Relaxed point defects in Ca3Mg2Cu2P4 (P-3m1)

Each is one defect in a periodic cell, named by the atoms that it adds and removes. Nearby atoms may have rearranged, and its site needn't be the most stable one. Unless it was free, the lattice is the bulk crystal's, which may come from another functional.

One interstitial Ga atom (Ca21Cu14GaMg14P28, charge +3), relaxed in r2SCAN:
78
Lattice="8.2085 7.1088 0 -2.0521 10.6631 0 0 0 14.8267" pbc="T T T"
Cu 0.713 1.943 0.013
Ca 4.132 7.131 0.005
Ga 0.033 11.819 1.932
Cu 0.038 4.715 2.004
P 2.063 5.944 2.021
P 6.155 5.865 2.026
Cu 6.175 8.227 2.011
Cu 2.097 8.278 2.009
P 0.029 9.445 2.003
P 4.134 9.465 1.983
Cu 4.129 11.807 2.005
P 2.081 13.011 2.008
P 6.168 12.999 1.986
P -0.036 2.365 2.061
Cu 4.136 4.726 2.086
Cu 6.182 15.324 2.076
Ca 2.071 3.595 4.043
Ca 0.026 7.064 4.006
Ca 4.117 7.103 3.993
Ca 2.121 10.608 4.033
Ca 6.126 10.666 4.001
Ca 4.135 14.186 4.015
Ca 6.12 17.708 4.04
P 0.005 4.717 5.73
P 4.114 4.723 5.731
P 2.059 8.274 5.736
P 6.163 8.279 5.727
P 0.003 11.83 5.694
P 4.108 11.831 5.739
P 6.167 15.378 5.731
Mg 0.003 2.351 6.542
Mg 0.006 9.465 6.541
Mg 2.046 13.015 6.543
Mg 2.059 5.909 6.559
Mg 6.158 5.906 6.555
Mg 4.111 9.455 6.56
Mg 6.164 13.012 6.557
Mg 0.006 4.717 8.4
Mg 4.109 4.72 8.401
Mg 2.049 8.281 8.394
Mg 6.166 8.278 8.399
Mg -0.002 11.834 8.393
Mg 4.099 11.836 8.387
Mg 6.164 15.389 8.394
P 0.005 2.35 9.22
P 2.051 5.912 9.199
P 6.162 5.908 9.194
P 0.001 9.475 9.204
P 4.101 9.466 9.19
P 2.042 13.009 9.204
P 6.157 13.017 9.184
Ca 2.057 3.563 10.943
Ca -0.011 7.105 10.93
Ca 4.102 7.109 10.915
Ca 2.06 10.637 10.949
Ca 6.115 10.671 10.908
Ca 4.102 14.183 10.924
Ca 6.145 17.74 10.944
Cu -0.12 2.431 12.735
P 4.14 4.747 12.842
Cu 6.133 5.9 12.788
Cu 2.047 5.974 12.801
P 0.015 4.734 12.921
P 2.05 8.294 12.911
P 6.157 8.265 12.91
Cu -0.018 9.469 12.911
Cu 4.11 9.457 12.856
P 4.102 11.826 12.906
Cu 2.039 13.025 12.9
Cu 6.152 12.999 12.855
P 6.158 15.327 12.854
P -0.044 11.852 13.07
Ca 2.342 3.933 14.796
Ca 0.015 7.054 14.822
Ca 2.153 10.588 14.776
Ca 6.128 10.663 14.811
Ca 4.133 14.159 14.818
Ca 5.969 17.307 14.804

One interstitial Ga atom (Ca21Cu14GaMg14P28, charge +1), relaxed in r2SCAN:
78
Lattice="8.2085 7.1088 0 -2.0521 10.6631 0 0 0 14.8267" pbc="T T T"
Ca 2.052 3.555 -0.001
Ca 6.158 10.664 -0.001
P 0.003 2.367 1.948
Cu 0.014 4.732 1.942
Cu 4.118 4.727 1.937
P 2.056 5.923 1.929
P 6.161 5.923 1.945
Cu 2.067 8.283 1.935
Cu 6.169 8.284 1.942
P 0.002 9.479 1.945
P 4.11 9.476 1.936
Cu 0.015 11.837 1.941
Cu 4.117 11.84 1.934
P 2.054 13.029 1.936
P 6.157 13.034 1.938
Cu 6.168 15.392 1.941
Ca 2.055 3.554 3.844
Ca 0.011 7.112 3.845
Ca 4.107 7.099 3.842
Ca -2.046 10.661 3.845
Ca 2.072 10.659 3.85
Ca 6.153 10.675 3.85
Ca 4.105 14.204 3.853
P 4.055 4.709 5.65
P -0.004 4.791 5.65
P 2.104 8.271 5.653
P 6.155 8.294 5.688
P 0.009 11.838 5.694
P 4.11 11.851 5.674
P 6.15 15.403 5.689
Mg 0.004 2.491 6.438
Mg 6.041 5.864 6.439
Mg 0.106 9.41 6.439
Mg 2.048 5.922 6.478
Mg 4.096 9.496 6.476
Mg 2.074 13.031 6.478
Mg 6.147 13.021 6.477
Ga -2.052 10.66 7.386
Mg 4.107 11.85 8.349
Mg 4.079 4.735 8.351
Mg 0.006 4.758 8.352
Mg 2.068 8.276 8.352
Mg 6.063 8.356 8.389
Mg 0.103 11.902 8.391
Mg 6.152 15.291 8.394
P 0.005 2.378 9.139
P 6.141 5.93 9.132
P 0.007 9.475 9.137
P 2.048 5.92 9.152
P 4.061 9.5 9.171
P 6.156 12.987 9.176
P 2.094 13.058 9.174
Ca 2.049 3.568 10.972
Ca 0.004 7.098 10.975
Ca 4.086 7.112 10.974
Ca 8.203 7.112 10.973
Ca 2.05 10.671 10.981
Ca 6.147 10.662 10.979
Ca 4.098 14.218 10.98
Cu -0.012 2.38 12.883
P -0.001 4.739 12.889
P 4.102 4.742 12.889
Cu 2.04 5.932 12.89
Cu 6.141 5.935 12.883
P 2.047 8.295 12.889
P 6.155 8.293 12.879
Cu -0.013 9.489 12.881
Cu 4.09 9.489 12.889
P -0.006 11.849 12.879
P 4.1 11.849 12.896
Cu 2.037 13.045 12.887
Cu 6.142 13.041 12.883
P 6.153 15.405 12.876
Ca 0 0 14.824
Ca -0.002 7.108 14.824
Ca 4.105 7.107 14.825
Ca 2.052 10.665 14.825
Ca 4.104 14.217 14.825

One interstitial Ga atom (Ca21Cu14GaMg14P28, charge +2, atomic moments summing to 0.4 μB), relaxed in r2SCAN:
78
Lattice="8.2085 7.1088 0 -2.0521 10.6631 0 0 0 14.8267" pbc="T T T"
Ca 4.142 7.067 0.014
Cu 0.816 12.303 0.033
P 2.023 12.991 1.886
P -0.09 2.386 2.008
Cu 4.071 4.706 2.01
P 2.012 5.942 2.042
P 6.133 5.883 2
Cu 6.164 8.234 2.027
P -0.003 9.4 2.017
P 4.129 9.437 2.049
Cu 4.104 11.797 2.011
P 6.117 13.016 1.998
Cu 6.147 15.379 2.012
Cu -0.045 4.732 2.068
Cu 2.074 8.25 2.076
Ga -0.09 11.789 2.145
Ca 2.015 3.555 4.033
Ca -0.03 7.082 4.012
Ca 4.108 7.078 3.989
Ca 8.149 7.059 4.049
Ca 2.054 10.617 4.03
Ca 6.12 10.639 4.01
Ca 4.12 14.21 3.978
P -0.021 4.72 5.745
P 4.09 4.712 5.72
P 2.038 8.27 5.744
P -0.02 11.825 5.744
P 4.084 11.832 5.728
P 6.137 15.379 5.749
P 6.138 8.272 5.753
Mg -0.017 2.349 6.562
Mg 2.038 5.905 6.555
Mg 6.131 5.899 6.563
Mg -0.014 9.458 6.56
Mg 4.087 9.457 6.56
Mg 2.032 13.012 6.552
Mg 6.135 13.012 6.562
Mg -0.008 4.722 8.406
Mg 4.092 4.715 8.398
Mg 2.042 8.278 8.409
Mg 6.15 8.276 8.405
Mg -0.01 11.832 8.411
Mg 4.091 11.832 8.4
Mg 6.148 15.386 8.402
P -0.007 2.351 9.214
P 2.045 5.908 9.201
P 6.145 5.902 9.196
P -0.012 9.469 9.211
P 4.096 9.465 9.205
P 2.043 13.014 9.199
P 6.141 13.018 9.195
Ca -0.031 7.105 10.941
Ca 4.115 7.082 10.936
Ca 6.157 10.662 10.941
Ca 2.057 3.551 10.952
Ca 8.179 7.082 10.959
Ca 2.06 10.655 10.956
Ca 4.089 14.206 10.963
Cu 2.037 5.96 12.794
Cu 4.148 9.436 12.8
Cu -0.019 2.392 12.882
P 4.1 4.745 12.903
P -0.029 4.756 12.866
Cu 6.146 5.921 12.887
P 2.057 8.259 12.866
P 6.174 8.276 12.919
Cu -0.004 9.462 12.886
P -0.012 11.833 12.866
P 4.118 11.818 12.907
Cu 6.128 13.035 12.871
Cu 2.085 13.054 12.918
P 6.151 15.39 12.923
Ca 1.869 3.972 14.814
Ca -0.045 7.103 14.823
Ca 8.181 7.087 14.801
Ca 2.361 10.289 14.808
Ca 6.138 10.658 14.817
Ca 4.114 14.208 14.823
